Relaxed structures: I4/mcm TiSb2(112) on P63mc AlN(0001)B

2 cells of TiSb2(112) on 12 of AlN(0001)B, with [11-1] along [10-10]; the film is strained by −1.5% and −3.0% in the plane and +2.3% along its normal. The learned potential PET-MAD placed the film on the substrate, for up to three pairs of terminations. DFT then relaxed up to 6 Å on each side of the interface, with the rest of the substrate held and the rest of the film rigid, and the same atoms of each slab alone.

The interface (108 Al, 108 N, 40 Sb and 20 Ti atoms), relaxed in r2SCAN+rVV10:
276
Lattice="9.3047 5.3721 0 -9.3047 5.3721 0 0 0 48" pbc="T T F"
N -3.103 5.369 6.564
N 3.1 5.369 6.564
N -0.001 10.741 6.564
Al -1.364 0.787 7.646
Al 1.361 0.788 7.648
Al -3.104 3.798 7.648
Al 3.099 3.798 7.648
Al -4.465 6.159 7.646
Al -1.74 6.16 7.648
Al 1.738 6.159 7.646
Al 4.463 6.16 7.648
Al -0.002 9.17 7.648
N 3.099 1.789 8.011
N -0.003 7.161 8.011
N 6.2 7.161 8.011
Al -6.206 3.582 8.273
Al -0.003 3.582 8.273
Al 6.2 3.582 8.273
N -0.003 1.818 8.48
N -4.678 4.463 8.482
N -1.531 4.463 8.483
N 1.525 4.463 8.482
N 4.672 4.463 8.483
N 7.728 4.463 8.482
N -3.105 7.19 8.48
N 3.099 7.19 8.48
N 1.571 9.835 8.483
Al -3.104 1.791 10.123
Al 3.1 1.791 10.123
Al -0.002 7.163 10.123
Al -0.001 1.767 10.347
Al -7.776 4.489 10.349
Al -4.632 4.49 10.348
Al -1.573 4.489 10.349
Al 1.572 4.49 10.348
Al 4.63 4.489 10.349
Al 7.775 4.49 10.348
Al -3.103 7.139 10.347
Al 3.1 7.139 10.347
N -1.579 0.911 10.872
N 1.576 0.911 10.872
N -6.204 3.581 10.89
N -3.103 3.551 10.872
N -0.001 3.581 10.89
N 3.1 3.551 10.872
N 6.202 3.581 10.89
N -4.681 6.283 10.872
N -1.526 6.283 10.872
N 1.522 6.283 10.872
N 4.677 6.283 10.872
N -0.001 8.923 10.872
Al -1.551 0.895 12.775
Al 1.551 0.895 12.775
Al -6.203 3.581 12.775
Al -3.102 3.581 12.775
Al 0 3.581 12.775
Al 3.102 3.581 12.775
Al 6.203 3.581 12.775
Al -4.652 6.267 12.775
Al -1.551 6.267 12.775
Al 1.551 6.267 12.775
Al 4.652 6.267 12.775
Al 0 8.954 12.775
N -3.102 1.791 13.364
N 0 1.791 13.364
N 3.102 1.791 13.364
N -7.754 4.477 13.364
N -4.652 4.477 13.364
N -1.551 4.477 13.364
N 1.551 4.477 13.364
N 4.652 4.477 13.364
N 7.754 4.477 13.364
N -3.102 7.163 13.364
N 0 7.163 13.364
N 3.102 7.163 13.364
Al -3.102 1.791 15.261
Al 0 1.791 15.261
Al 3.102 1.791 15.261
Al -7.754 4.477 15.261
Al -4.652 4.477 15.261
Al -1.551 4.477 15.261
Al 1.551 4.477 15.261
Al 4.652 4.477 15.261
Al 7.754 4.477 15.261
Al -3.102 7.163 15.261
Al 0 7.163 15.261
Al 3.102 7.163 15.261
N -1.551 0.895 15.85
N 1.551 0.895 15.85
N -6.203 3.581 15.85
N -3.102 3.581 15.85
N 0 3.581 15.85
N 3.102 3.581 15.85
N 6.203 3.581 15.85
N -4.652 6.267 15.85
N -1.551 6.267 15.85
N 1.551 6.267 15.85
N 4.652 6.267 15.85
N 0 8.954 15.85
Al -1.551 0.895 17.747
Al 1.551 0.895 17.747
Al -6.203 3.581 17.747
Al -3.102 3.581 17.747
Al 0 3.581 17.747
Al 3.102 3.581 17.747
Al 6.203 3.581 17.747
Al -4.652 6.267 17.747
Al -1.551 6.267 17.747
Al 1.551 6.267 17.747
Al 4.652 6.267 17.747
Al 0 8.954 17.747
N -3.102 1.791 18.336
N 0 1.791 18.336
N 3.102 1.791 18.336
N -7.754 4.477 18.336
N -4.652 4.477 18.336
N -1.551 4.477 18.336
N 1.551 4.477 18.336
N 4.652 4.477 18.336
N 7.754 4.477 18.336
N -3.102 7.163 18.336
N 0 7.163 18.336
N 3.102 7.163 18.336
Al -3.102 1.791 20.233
Al 0 1.791 20.233
Al 3.102 1.791 20.233
Al -7.754 4.477 20.233
Al -4.652 4.477 20.233
Al -1.551 4.477 20.233
Al 1.551 4.477 20.233
Al 4.652 4.477 20.233
Al 7.754 4.477 20.233
Al -3.102 7.163 20.233
Al 0 7.163 20.233
Al 3.102 7.163 20.233
N -1.551 0.895 20.822
N 1.551 0.895 20.822
N -6.203 3.581 20.822
N -3.102 3.581 20.822
N 0 3.581 20.822
N 3.102 3.581 20.822
N 6.203 3.581 20.822
N -4.652 6.267 20.822
N -1.551 6.267 20.822
N 1.551 6.267 20.822
N 4.652 6.267 20.822
N 0 8.954 20.822
Al -1.551 0.895 22.719
Al 1.551 0.895 22.719
Al -6.203 3.581 22.719
Al -3.102 3.581 22.719
Al 0 3.581 22.719
Al 3.102 3.581 22.719
Al 6.203 3.581 22.719
Al -4.652 6.267 22.719
Al -1.551 6.267 22.719
Al 1.551 6.267 22.719
Al 4.652 6.267 22.719
Al 0 8.954 22.719
N -3.103 1.798 23.304
N 0.003 1.791 23.299
N -1.555 4.478 23.322
N 1.549 4.478 23.291
N 4.654 4.479 23.299
N -6.197 7.157 23.304
N -3.102 7.158 23.323
N -0.006 7.16 23.315
N 3.1 7.174 23.311
N -1.55 9.846 23.292
N 1.559 9.842 23.311
N -4.656 4.474 23.351
Al 0.006 1.788 25.196
Al -7.742 4.474 25.202
Al -1.539 4.489 25.223
Al 1.546 4.473 25.183
Al 4.653 4.483 25.196
Al 7.749 4.475 25.183
Al -6.21 7.158 25.196
Al -3.085 7.166 25.224
Al -0.012 7.155 25.216
Al 3.105 7.175 25.203
Al 6.195 7.16 25.196
Al -4.654 4.475 25.263
N 3.096 3.579 25.73
N 7.75 6.265 25.73
N -3.096 3.584 25.845
N 0.007 3.578 25.781
N 6.205 3.59 25.78
N -7.748 6.25 25.761
N -4.648 6.271 25.844
N -1.556 6.264 25.849
N 1.559 6.269 25.755
N 4.64 6.281 25.761
N 0.006 8.959 25.755
N -6.203 3.582 25.912
Al 3.07 3.674 27.626
Al 1.567 6.175 27.638
Al 7.818 6.194 27.627
Al -0.074 9.013 27.637
Al 1.495 0.899 27.66
Al -2.879 3.46 27.701
Al 0.085 3.535 27.708
Al 6.205 3.678 27.707
Al 4.626 6.218 27.66
Al -4.647 6.521 27.7
Al -1.548 6.269 27.79
Al 2.923 8.851 27.823
N 6.23 7.042 28.149
N -0.022 1.751 28.213
N 3.01 1.876 28.15
N 4.607 4.477 28.212
N 0.054 7.193 28.164
N -1.432 4.449 28.326
N -3.066 7.278 28.324
N 3.091 7.063 28.358
N 1.458 9.89 28.359
Sb -4.256 4.707 29.696
Sb 0.646 7.533 30.215
Sb 2.872 1.833 30.349
Sb 6.121 6.941 30.345
Ti -1.434 3.79 30.425
Ti -3.629 7.604 30.425
Sb 1.331 4.258 30.52
Sb 7.456 4.396 30.518
Ti -8.409 4.959 30.454
Ti 3.19 6.355 30.462
Sb -6.084 3.656 31.447
Sb -1.452 6.324 31.49
Sb -0.244 1.662 32.184
Sb 4.417 4.337 32.193
Sb -4.418 6.269 33.048
Sb -2.985 3.794 33.05
Ti -0.198 4.383 33.121
Ti -7.164 5.686 33.119
Sb 1.702 6.478 33.109
Ti 4.445 7.088 33.118
Ti -2.518 8.383 33.125
Sb 0.249 8.987 33.104
Sb 2.279 3.095 33.727
Sb 6.915 5.81 33.727
Sb -6.027 3.693 34.895
Sb -1.382 6.374 34.895
Sb 0.615 0.512 35.598
Ti -3.59 2.384 35.59
Sb -0.828 2.961 35.582
Sb 5.267 3.198 35.598
Ti 1.063 5.07 35.59
Sb 3.824 5.647 35.582
Ti -5.93 6.463 35.59
Ti -1.278 9.149 35.59
Sb -3.489 5.16 36.345
Sb 1.163 7.846 36.345
Sb 2.198 3.07 37.384
Sb 6.851 5.756 37.384
Ti -2.357 3.166 38.112
Sb -6.521 5.044 38.093
Sb -0.453 5.272 38.09
Ti 2.295 5.852 38.112
Ti -4.648 7.135 38.114
Sb -1.869 7.73 38.093
Sb 4.2 7.958 38.09
Ti 0.005 9.821 38.114
Sb 0.079 1.849 38.865
Sb 4.732 4.535 38.865
Sb -3.587 5.103 40.036
Sb 1.065 7.789 40.036
Ti -0.99 3.844 40.486
Ti -8.035 5.29 40.483
Ti 3.662 6.53 40.486
Ti -3.382 7.976 40.483
Sb 3.243 2.003 40.848
Sb 7.895 4.689 40.848
Sb -2.85 1.823 40.85
Sb 1.802 4.509 40.85
Sb -5.978 3.724 41.44
Sb -1.326 6.41 41.44

The strained slab of I4/mcm TiSb2(112) alone (40 Sb and 20 Ti atoms), relaxed in r2SCAN+rVV10:
60
Lattice="9.3047 5.3721 0 -9.3047 5.3721 0 0 0 25.6" pbc="T T F"
Sb -3.52 5.136 6.956
Sb 1.133 7.822 6.956
Sb 2.676 1.675 7.558
Sb 1.235 4.175 7.555
Sb 7.328 4.361 7.557
Sb 5.887 6.861 7.556
Ti -1.421 3.574 7.895
Ti -8.478 5.046 7.899
Ti 3.231 6.26 7.895
Ti -3.825 7.732 7.899
Sb -5.894 3.765 8.331
Sb -1.242 6.451 8.331
Sb -0.271 1.641 9.54
Sb 4.382 4.327 9.54
Sb -2.941 3.843 10.319
Ti -0.154 4.436 10.283
Ti -7.098 5.711 10.288
Sb -4.354 6.281 10.322
Sb 1.712 6.529 10.319
Ti 4.498 7.122 10.283
Ti -2.446 8.396 10.288
Sb 0.298 8.968 10.322
Sb 2.296 3.121 11.041
Sb 6.948 5.807 11.041
Sb -6.004 3.703 12.068
Sb -1.352 6.389 12.068
Sb 0.648 0.528 12.809
Ti -3.556 2.4 12.801
Sb -0.795 2.978 12.793
Sb 5.301 3.214 12.809
Ti 1.096 5.086 12.801
Sb 3.858 5.664 12.793
Ti -5.897 6.479 12.801
Ti -1.244 9.165 12.801
Sb -3.455 5.176 13.556
Sb 1.197 7.862 13.556
Sb 2.232 3.086 14.595
Sb 6.884 5.772 14.595
Ti -2.324 3.183 15.323
Sb -6.488 5.061 15.303
Sb -0.419 5.288 15.301
Ti 2.329 5.869 15.323
Ti -4.614 7.151 15.325
Sb -1.835 7.747 15.303
Sb 4.233 7.974 15.301
Ti 0.038 9.837 15.325
Sb 0.113 1.865 16.076
Sb 4.765 4.551 16.076
Sb -3.553 5.119 17.247
Sb 1.099 7.805 17.247
Ti -0.956 3.86 17.696
Ti -8.001 5.306 17.694
Ti 3.696 6.546 17.696
Ti -3.349 7.992 17.694
Sb -2.817 1.839 18.061
Sb 3.276 2.019 18.059
Sb 1.835 4.525 18.061
Sb 7.929 4.705 18.059
Sb -5.944 3.741 18.651
Sb -1.292 6.427 18.651

The interface (108 Al, 108 N, 40 Sb and 20 Ti atoms), relaxed in r2SCAN+rVV10:
276
Lattice="9.3047 5.3721 0 -9.3047 5.3721 0 0 0 48" pbc="T T F"
Al 1.517 0.88 6.575
Al -3.106 3.615 6.574
Al 3.097 3.615 6.574
Al -4.628 6.249 6.574
Al 1.575 6.249 6.574
Al 7.779 6.249 6.574
Al -1.585 6.252 6.575
Al 4.618 6.252 6.575
Al -0.004 8.987 6.574
N -0.005 1.747 6.828
N 3.099 1.79 6.796
N -4.621 4.497 6.829
N -1.597 4.501 6.83
N 1.583 4.497 6.829
N 4.606 4.501 6.83
N 7.786 4.497 6.829
N -3.107 7.119 6.828
N 3.096 7.119 6.828
N -0.003 7.162 6.796
N 6.2 7.162 6.796
N 1.505 9.873 6.83
Al -0.001 1.835 8.685
Al -7.715 4.454 8.685
Al -4.691 4.454 8.684
Al -1.511 4.454 8.685
Al 1.512 4.454 8.684
Al 4.692 4.454 8.685
Al 7.715 4.454 8.684
Al -3.102 7.207 8.685
Al 3.101 7.207 8.685
Al -3.102 1.791 8.807
Al 3.101 1.791 8.807
Al 0 7.163 8.807
N -1.552 0.895 9.298
N 1.55 0.896 9.297
N -6.202 3.58 9.344
N -3.102 3.581 9.297
N 0.001 3.58 9.344
N 3.101 3.581 9.297
N -4.653 6.267 9.298
N -1.551 6.268 9.297
N 1.55 6.267 9.298
N 4.652 6.268 9.297
N -3.101 8.952 9.344
N -0.001 8.953 9.297
Al -1.551 0.895 11.208
Al 1.551 0.895 11.208
Al -6.203 3.581 11.208
Al -3.102 3.581 11.208
Al 0 3.581 11.208
Al 3.102 3.581 11.208
Al 6.203 3.581 11.208
Al -4.652 6.267 11.208
Al -1.551 6.267 11.208
Al 1.551 6.267 11.208
Al 4.652 6.267 11.208
Al 0 8.954 11.208
N -3.102 1.791 11.797
N 0 1.791 11.797
N 3.102 1.791 11.797
N -7.754 4.477 11.797
N -4.652 4.477 11.797
N -1.551 4.477 11.797
N 1.551 4.477 11.797
N 4.652 4.477 11.797
N 7.754 4.477 11.797
N -3.102 7.163 11.797
N 0 7.163 11.797
N 3.102 7.163 11.797
Al -3.102 1.791 13.694
Al 0 1.791 13.694
Al 3.102 1.791 13.694
Al -7.754 4.477 13.694
Al -4.652 4.477 13.694
Al -1.551 4.477 13.694
Al 1.551 4.477 13.694
Al 4.652 4.477 13.694
Al 7.754 4.477 13.694
Al -3.102 7.163 13.694
Al 0 7.163 13.694
Al 3.102 7.163 13.694
N -1.551 0.895 14.283
N 1.551 0.895 14.283
N -6.203 3.581 14.283
N -3.102 3.581 14.283
N 0 3.581 14.283
N 3.102 3.581 14.283
N 6.203 3.581 14.283
N -4.652 6.267 14.283
N -1.551 6.267 14.283
N 1.551 6.267 14.283
N 4.652 6.267 14.283
N 0 8.954 14.283
Al -1.551 0.895 16.18
Al 1.551 0.895 16.18
Al -6.203 3.581 16.18
Al -3.102 3.581 16.18
Al 0 3.581 16.18
Al 3.102 3.581 16.18
Al 6.203 3.581 16.18
Al -4.652 6.267 16.18
Al -1.551 6.267 16.18
Al 1.551 6.267 16.18
Al 4.652 6.267 16.18
Al 0 8.954 16.18
N -3.102 1.791 16.769
N 0 1.791 16.769
N 3.102 1.791 16.769
N -7.754 4.477 16.769
N -4.652 4.477 16.769
N -1.551 4.477 16.769
N 1.551 4.477 16.769
N 4.652 4.477 16.769
N 7.754 4.477 16.769
N -3.102 7.163 16.769
N 0 7.163 16.769
N 3.102 7.163 16.769
Al -3.102 1.791 18.666
Al 0 1.791 18.666
Al 3.102 1.791 18.666
Al -7.754 4.477 18.666
Al -4.652 4.477 18.666
Al -1.551 4.477 18.666
Al 1.551 4.477 18.666
Al 4.652 4.477 18.666
Al 7.754 4.477 18.666
Al -3.102 7.163 18.666
Al 0 7.163 18.666
Al 3.102 7.163 18.666
N -1.551 0.895 19.255
N 1.551 0.895 19.255
N -6.203 3.581 19.255
N -3.102 3.581 19.255
N 0 3.581 19.255
N 3.102 3.581 19.255
N 6.203 3.581 19.255
N -4.652 6.267 19.255
N -1.551 6.267 19.255
N 1.551 6.267 19.255
N 4.652 6.267 19.255
N 0 8.954 19.255
Al -1.551 0.895 21.152
Al 1.551 0.895 21.152
Al -6.203 3.581 21.152
Al -3.102 3.581 21.152
Al 0 3.581 21.152
Al 3.102 3.581 21.152
Al 6.203 3.581 21.152
Al -4.652 6.267 21.152
Al -1.551 6.267 21.152
Al 1.551 6.267 21.152
Al 4.652 6.267 21.152
Al 0 8.954 21.152
N -3.102 1.791 21.74
N 0 1.791 21.74
N 3.102 1.791 21.74
N -7.754 4.477 21.74
N -4.652 4.477 21.74
N -1.551 4.477 21.74
N 1.551 4.477 21.74
N 4.652 4.477 21.74
N 7.754 4.477 21.74
N -3.102 7.163 21.74
N 0 7.163 21.74
N 3.102 7.163 21.74
Al 0.005 1.779 23.64
Al -7.72 4.481 23.603
Al 1.537 4.484 23.63
Al 4.637 4.497 23.619
Al 7.746 4.476 23.617
Al -6.175 7.168 23.642
Al -3.099 7.162 23.625
Al -0.008 7.152 23.624
Al 6.195 7.162 23.638
Al -4.636 4.481 23.662
Al -1.565 4.451 23.664
Al 3.093 7.168 23.692
N -6.193 3.611 24.244
N 0.014 3.564 24.201
N 3.097 3.596 24.233
N 6.178 3.591 24.191
N 7.741 6.249 24.233
N -7.724 6.259 24.195
N -1.562 6.263 24.182
N 4.666 6.264 24.249
N 0.023 8.971 24.161
N -3.123 3.549 24.287
N -4.623 6.282 24.287
N 1.516 6.261 24.253
Al 0.059 8.991 26.005
Al -0.049 3.567 26.099
Al 3.069 3.608 26.115
Al 6.142 3.625 26.052
Al -1.555 6.161 26.067
Al 7.754 6.176 26.122
Al -7.695 6.252 26.064
Al -6.162 3.57 26.16
Al -4.547 6.325 26.216
Al 1.498 6.313 26.182
Al 4.616 6.32 26.163
Al -3.054 3.568 26.253
N 0.022 1.725 26.542
N -1.526 4.448 26.631
N 3.072 7.176 26.597
N 3.128 1.819 26.694
N 4.619 4.51 26.724
N -0.131 7.249 26.684
N -1.55 9.732 26.684
N -7.74 4.488 26.752
N -4.625 4.519 26.782
N 1.512 4.462 26.771
N -2.97 7.263 26.774
N 6.236 7.091 26.88
Al -1.52 8.088 27.768
Al 2.926 1.812 28.577
Sb 0.113 1.642 28.711
Ti 1.475 4.248 28.737
Al 6.577 6.671 28.695
Ti 1.56 9.688 28.743
Sb 4.235 4.641 28.885
Sb -5.054 4.874 28.959
Sb 1.6 6.936 29.14
Sb -0.932 9.254 30.177
Sb -0.78 4.299 30.486
Ti 6.108 5.405 31.084
Sb -4.01 8.014 31.135
Sb -3.955 2.672 31.177
Sb 2.434 2.764 31.239
Ti -3.189 5.394 31.279
Ti -7.841 5.527 31.349
Sb 2.516 8.251 31.446
Ti 1.613 5.493 31.505
Sb -0.83 1.593 31.913
Sb -0.804 6.975 31.938
Sb -5.444 5.496 32.978
Sb 3.924 5.468 33.034
Ti 1.492 1.573 33.792
Sb -2.226 4.261 33.784
Sb 7.077 4.259 33.756
Ti -3.082 6.947 33.81
Ti 1.506 6.946 33.838
Ti 6.234 6.941 33.792
Sb 0.597 9.638 33.825
Sb 0.613 4.252 33.857
Sb 3.874 3.044 34.558
Sb 3.879 8.419 34.551
Sb -0.795 1.529 35.581
Sb -0.795 6.901 35.581
Ti -3.177 3.008 36.306
Ti 1.584 2.992 36.321
Sb -6.86 5.676 36.315
Sb 2.445 5.676 36.315
Ti -3.177 8.38 36.306
Ti 1.584 8.364 36.321
Sb -4.028 5.702 36.353
Sb 5.277 5.702 36.353
Sb -0.814 4.446 37.018
Sb -0.814 9.818 37.018
Sb 3.873 2.925 38.29
Sb 3.873 8.297 38.29
Sb 0.572 1.727 38.745
Sb 0.573 7.1 38.745
Ti -3.036 4.447 38.837
Ti 1.434 4.426 38.76
Ti 6.269 4.447 38.837
Ti 1.434 9.798 38.76
Sb -2.265 1.794 38.873
Sb -2.265 7.166 38.873
Sb -5.421 5.691 39.756
Sb 3.884 5.691 39.756
Sb -0.961 4.702 40.74
Sb -0.961 10.074 40.74
Ti -7.84 5.741 41.072
Ti 1.464 5.741 41.072
Sb 1.455 3.099 41.491
Sb 1.455 8.471 41.491

The strained slab of I4/mcm TiSb2(112) alone (40 Sb and 20 Ti atoms), relaxed in r2SCAN+rVV10:
60
Lattice="9.3047 5.3721 0 -9.3047 5.3721 0 0 0 25.92" pbc="T T F"
Sb 1.571 1.481 6.518
Sb 1.571 6.853 6.519
Ti 1.629 4.226 6.91
Ti 1.629 9.598 6.91
Sb -5.257 5.29 7.23
Sb 4.048 5.291 7.23
Sb -0.799 4.29 8.265
Sb -0.799 9.663 8.265
Sb -3.951 2.844 9.131
Sb -3.951 8.217 9.131
Ti -7.629 5.563 9.239
Ti -3.211 5.569 9.159
Ti 1.676 5.563 9.24
Ti 6.094 5.569 9.159
Sb 2.523 2.889 9.272
Sb 2.523 8.261 9.272
Sb -0.794 1.668 9.705
Sb -0.795 7.04 9.705
Sb -5.41 5.515 10.99
Sb 3.894 5.515 10.99
Ti 1.505 1.615 11.709
Sb -2.202 4.286 11.669
Sb 0.629 4.295 11.687
Sb 7.102 4.286 11.669
Ti -3.037 6.977 11.695
Ti 1.505 6.987 11.709
Ti 6.268 6.977 11.695
Sb 0.629 9.667 11.687
Sb 3.886 3.057 12.454
Sb 3.886 8.429 12.454
Sb -0.777 1.564 13.478
Sb -0.777 6.936 13.478
Ti -3.159 3.043 14.203
Ti 1.602 3.026 14.218
Sb -6.841 5.71 14.212
Sb 2.463 5.71 14.212
Ti -3.159 8.415 14.203
Ti 1.602 8.398 14.218
Sb -4.01 5.737 14.251
Sb 5.295 5.737 14.251
Sb -0.796 4.481 14.915
Sb -0.796 9.853 14.915
Sb 3.891 2.959 16.188
Sb 3.891 8.331 16.188
Sb 0.591 1.762 16.642
Sb 0.591 7.134 16.642
Ti -3.018 4.481 16.734
Ti 1.452 4.46 16.657
Ti 6.287 4.481 16.734
Ti 1.452 9.832 16.657
Sb -2.246 1.829 16.77
Sb -2.246 7.201 16.77
Sb -5.402 5.726 17.653
Sb 3.902 5.726 17.653
Sb -0.943 4.737 18.637
Sb -0.943 10.109 18.637
Ti -7.822 5.775 18.969
Ti 1.482 5.776 18.969
Sb 1.473 3.133 19.388
Sb 1.473 8.505 19.388

The interface (108 Al, 108 N, 40 Sb and 20 Ti atoms), relaxed in r2SCAN+rVV10:
276
Lattice="9.3047 5.3721 0 -9.3047 5.3721 0 0 0 50.4" pbc="T T F"
N -3.103 5.369 7.284
N 3.1 5.369 7.284
N -0.001 10.741 7.284
Al -1.364 0.787 8.366
Al 1.361 0.788 8.367
Al -3.104 3.798 8.368
Al 3.099 3.798 8.368
Al -4.465 6.159 8.366
Al -1.74 6.16 8.367
Al 1.738 6.159 8.366
Al 4.463 6.16 8.367
Al -0.002 9.17 8.368
N 3.099 1.789 8.731
N -0.003 7.161 8.731
N 6.2 7.161 8.731
Al -6.206 3.582 8.993
Al -0.003 3.582 8.993
Al 6.2 3.582 8.993
N -0.003 1.818 9.2
N -4.678 4.463 9.201
N -1.531 4.463 9.203
N 1.525 4.463 9.201
N 4.672 4.463 9.203
N 7.728 4.463 9.201
N -3.105 7.19 9.2
N 3.099 7.19 9.2
N 1.571 9.835 9.203
Al -3.104 1.791 10.843
Al 3.1 1.791 10.843
Al -0.002 7.163 10.843
Al -0.001 1.767 11.067
Al -7.776 4.489 11.069
Al -4.632 4.49 11.068
Al -1.573 4.489 11.069
Al 1.572 4.49 11.068
Al 4.63 4.489 11.069
Al 7.775 4.49 11.068
Al -3.103 7.139 11.067
Al 3.1 7.139 11.067
N -1.579 0.911 11.592
N 1.576 0.911 11.592
N -6.204 3.581 11.61
N -3.103 3.551 11.592
N -0.001 3.581 11.61
N 3.1 3.551 11.592
N 6.202 3.581 11.61
N -4.681 6.283 11.592
N -1.526 6.283 11.592
N 1.522 6.283 11.592
N 4.677 6.283 11.592
N -0.001 8.923 11.592
Al -1.551 0.895 13.495
Al 1.551 0.895 13.495
Al -6.203 3.581 13.495
Al -3.102 3.581 13.495
Al 0 3.581 13.495
Al 3.102 3.581 13.495
Al 6.203 3.581 13.495
Al -4.652 6.267 13.495
Al -1.551 6.267 13.495
Al 1.551 6.267 13.495
Al 4.652 6.267 13.495
Al 0 8.954 13.495
N -3.102 1.791 14.084
N 0 1.791 14.084
N 3.102 1.791 14.084
N -7.754 4.477 14.084
N -4.652 4.477 14.084
N -1.551 4.477 14.084
N 1.551 4.477 14.084
N 4.652 4.477 14.084
N 7.754 4.477 14.084
N -3.102 7.163 14.084
N 0 7.163 14.084
N 3.102 7.163 14.084
Al -3.102 1.791 15.981
Al 0 1.791 15.981
Al 3.102 1.791 15.981
Al -7.754 4.477 15.981
Al -4.652 4.477 15.981
Al -1.551 4.477 15.981
Al 1.551 4.477 15.981
Al 4.652 4.477 15.981
Al 7.754 4.477 15.981
Al -3.102 7.163 15.981
Al 0 7.163 15.981
Al 3.102 7.163 15.981
N -1.551 0.895 16.57
N 1.551 0.895 16.57
N -6.203 3.581 16.57
N -3.102 3.581 16.57
N 0 3.581 16.57
N 3.102 3.581 16.57
N 6.203 3.581 16.57
N -4.652 6.267 16.57
N -1.551 6.267 16.57
N 1.551 6.267 16.57
N 4.652 6.267 16.57
N 0 8.954 16.57
Al -1.551 0.895 18.467
Al 1.551 0.895 18.467
Al -6.203 3.581 18.467
Al -3.102 3.581 18.467
Al 0 3.581 18.467
Al 3.102 3.581 18.467
Al 6.203 3.581 18.467
Al -4.652 6.267 18.467
Al -1.551 6.267 18.467
Al 1.551 6.267 18.467
Al 4.652 6.267 18.467
Al 0 8.954 18.467
N -3.102 1.791 19.055
N 0 1.791 19.055
N 3.102 1.791 19.055
N -7.754 4.477 19.055
N -4.652 4.477 19.055
N -1.551 4.477 19.055
N 1.551 4.477 19.055
N 4.652 4.477 19.055
N 7.754 4.477 19.055
N -3.102 7.163 19.055
N 0 7.163 19.055
N 3.102 7.163 19.055
Al -3.102 1.791 20.953
Al 0 1.791 20.953
Al 3.102 1.791 20.953
Al -7.754 4.477 20.953
Al -4.652 4.477 20.953
Al -1.551 4.477 20.953
Al 1.551 4.477 20.953
Al 4.652 4.477 20.953
Al 7.754 4.477 20.953
Al -3.102 7.163 20.953
Al 0 7.163 20.953
Al 3.102 7.163 20.953
N -1.551 0.895 21.541
N 1.551 0.895 21.541
N -6.203 3.581 21.541
N -3.102 3.581 21.541
N 0 3.581 21.541
N 3.102 3.581 21.541
N 6.203 3.581 21.541
N -4.652 6.267 21.541
N -1.551 6.267 21.541
N 1.551 6.267 21.541
N 4.652 6.267 21.541
N 0 8.954 21.541
Al -1.551 0.895 23.439
Al 1.551 0.895 23.439
Al -6.203 3.581 23.439
Al -3.102 3.581 23.439
Al 0 3.581 23.439
Al 3.102 3.581 23.439
Al 6.203 3.581 23.439
Al -4.652 6.267 23.439
Al -1.551 6.267 23.439
Al 1.551 6.267 23.439
Al 4.652 6.267 23.439
Al 0 8.954 23.439
N 0.003 1.793 24.016
N 3.111 1.797 24.046
N -4.651 4.487 24.031
N 1.555 4.468 24.034
N 4.643 4.479 24.038
N 7.747 4.48 23.998
N 0.001 7.16 24.001
N 3.102 7.162 24.017
N 1.556 9.844 23.983
N -1.549 4.473 24.063
N -3.11 7.163 24.07
N 6.196 7.162 24.056
Al 1.557 9.823 25.846
Al 0.003 1.789 25.902
Al -4.623 4.501 25.925
Al 1.547 4.456 25.921
Al 4.646 4.497 25.935
Al 7.733 4.498 25.88
Al 3.129 7.141 25.898
Al -6.174 7.159 25.942
Al -0.04 7.158 25.885
Al -1.567 4.502 26.004
Al -3.102 7.163 26.018
Al 6.187 7.158 25.991
N -6.176 3.582 26.442
N -7.736 6.235 26.401
N 1.542 6.257 26.435
N -0.011 8.969 26.386
N -1.524 0.895 26.487
N 0.021 3.57 26.547
N 6.192 3.624 26.516
N -1.538 6.293 26.54
N -3.136 3.583 26.567
N 3.098 3.589 26.583
N -4.675 6.249 26.646
N 4.623 6.251 26.563
Al -7.712 6.097 28.22
Al -6.152 3.554 28.291
Al 1.505 6.448 28.256
Al -0.11 9.02 28.256
Al -0.205 3.493 28.427
Al 7.771 6.19 28.411
Al -3.045 8.979 28.427
Al -2.999 3.451 28.509
Al 3.187 3.557 28.472
Al -1.552 6.317 28.536
Al 4.657 6.305 28.524
Al -4.631 6.422 28.632
N 1.553 9.719 28.838
N 0.118 1.694 28.898
N -1.605 4.516 28.908
N 6.263 7.059 28.919
N 3.036 7.204 28.949
N 0.041 7.323 28.921
N 2.954 1.775 29.028
N -3.067 7.262 28.965
N 4.702 4.483 29.117
Ti 1.438 2.133 30.347
Sb 1.368 4.742 30.251
Ti 1.691 8.202 30.344
Sb -4.849 4.403 30.66
Sb -0.077 10.576 31.207
Sb 4.687 4.174 31.311
Sb -0.223 7.839 32.249
Sb -0.325 2.772 32.373
Sb -6.254 6.782 32.842
Sb 3.055 6.772 32.811
Sb 5.912 6.755 32.848
Ti -2.685 4.114 32.888
Ti 2.227 4.074 32.856
Ti 6.925 4.116 32.93
Sb -3.365 6.79 32.854
Ti 2.125 9.501 32.927
Sb -0.201 5.454 33.705
Sb -0.174 0.289 33.987
Sb -4.84 4.065 34.647
Sb 4.5 4.063 34.651
Ti 2.123 5.53 35.443
Sb 1.232 8.196 35.433
Sb -1.651 2.852 35.501
Sb 1.261 2.856 35.49
Ti -7.155 5.518 35.47
Ti -2.492 5.52 35.476
Ti 6.792 5.529 35.488
Sb -1.618 8.195 35.49
Sb -4.824 6.999 36.191
Sb 4.46 7.008 36.213
Sb -0.188 5.471 37.252
Sb 9.116 5.471 37.252
Ti -2.57 1.578 37.977
Ti 2.191 1.561 37.992
Sb -6.253 4.245 37.986
Sb 3.052 4.245 37.986
Sb -3.421 4.272 38.025
Sb 5.883 4.272 38.025
Ti -2.57 6.95 37.977
Ti 2.191 6.933 37.992
Sb -0.207 3.016 38.689
Sb -0.207 8.388 38.689
Sb -4.825 6.866 39.962
Sb 4.48 6.866 39.962
Ti 2.041 2.995 40.431
Sb -8.125 5.669 40.416
Sb 1.179 5.669 40.416
Ti 2.04 8.367 40.431
Ti -2.429 3.016 40.508
Sb -1.658 5.736 40.544
Sb 7.647 5.736 40.544
Ti -2.429 8.388 40.508
Sb -4.814 4.26 41.427
Sb 4.491 4.26 41.427
Sb -0.354 3.272 42.411
Sb -0.354 8.644 42.411
Ti -7.233 4.31 42.743
Ti 2.071 4.31 42.743
Sb 2.062 1.668 43.163
Sb 2.062 7.04 43.163
